Relaxed point defects in Hf3N4 (C2/m)

Each is one defect in a periodic cell, named by the atoms that it adds and removes. Nearby atoms may have rearranged, and its site needn't be the most stable one. Unless it was free, the lattice is the bulk crystal's, which may come from another functional.

One N vacancy (Hf30N39), relaxed in r2SCAN:
69
Lattice="-3.787 8.0019 -5.4268 0 -16.0039 0 -10.5788 0 0.0007" pbc="T T T"
Hf -9.052 -6.413 -5.418
Hf -14.35 -4.812 -5.418
Hf -9.056 -3.204 -5.417
Hf -9.058 0 -5.406
Hf -9.056 3.204 -5.417
Hf -14.35 4.812 -5.418
Hf -9.052 6.413 -5.418
N -5.233 0 -4.866
N -10.494 -8.002 -4.823
N -5.2 -6.421 -4.825
N -10.501 -4.819 -4.801
N -5.209 -3.203 -4.831
N -10.509 -1.605 -4.815
N -10.509 1.605 -4.815
N -5.209 3.203 -4.831
N -10.501 4.819 -4.801
N -5.2 6.421 -4.825
Hf -11.817 -9.647 -3.952
Hf -11.817 -6.357 -3.952
Hf -11.877 0 -3.962
Hf -6.569 -8.002 -3.937
Hf -6.577 -4.802 -3.938
Hf -11.869 -3.193 -3.933
Hf -6.582 -1.609 -3.917
Hf -6.582 1.609 -3.917
Hf -11.869 3.193 -3.933
Hf -6.577 4.802 -3.938
N -7.931 -9.604 -3.571
N -7.931 -6.4 -3.571
N -2.651 -4.82 -3.573
N -7.941 -3.199 -3.568
N -2.675 -1.597 -3.575
N -7.939 0 -3.555
N -2.675 1.597 -3.575
N -7.941 3.199 -3.568
N -2.651 4.82 -3.573
N -11.703 -9.577 -1.867
N -11.703 -6.427 -1.867
N -11.657 0 -1.863
N -11.681 -12.81 -1.847
N -6.388 -11.212 -1.839
N -6.382 -8.002 -1.841
N -6.388 -4.792 -1.839
N -11.681 -3.193 -1.847
N -6.385 -1.606 -1.839
N -6.385 1.606 -1.839
Hf -7.749 -12.798 -1.479
Hf -2.472 -11.194 -1.482
Hf -7.741 -9.599 -1.481
Hf -7.741 -6.405 -1.481
Hf -2.472 -4.809 -1.482
Hf -7.749 -3.206 -1.479
Hf -2.491 -1.613 -1.488
Hf -7.742 0 -1.452
Hf -2.491 1.613 -1.488
Hf -2.43 -8.002 -1.354
N -9.116 -14.423 -0.55
N -3.818 -12.801 -0.596
N -9.122 -11.204 -0.595
N -3.834 -9.601 -0.591
N -9.115 -8.002 -0.598
N -3.834 -6.403 -0.591
N -9.122 -4.8 -0.595
N -3.818 -3.203 -0.596
N -9.116 -1.581 -0.55
N -3.819 0 -0.6
Hf -10.616 0 -0.106
Hf -10.548 -9.622 -0.009
Hf -10.548 -6.382 -0.009
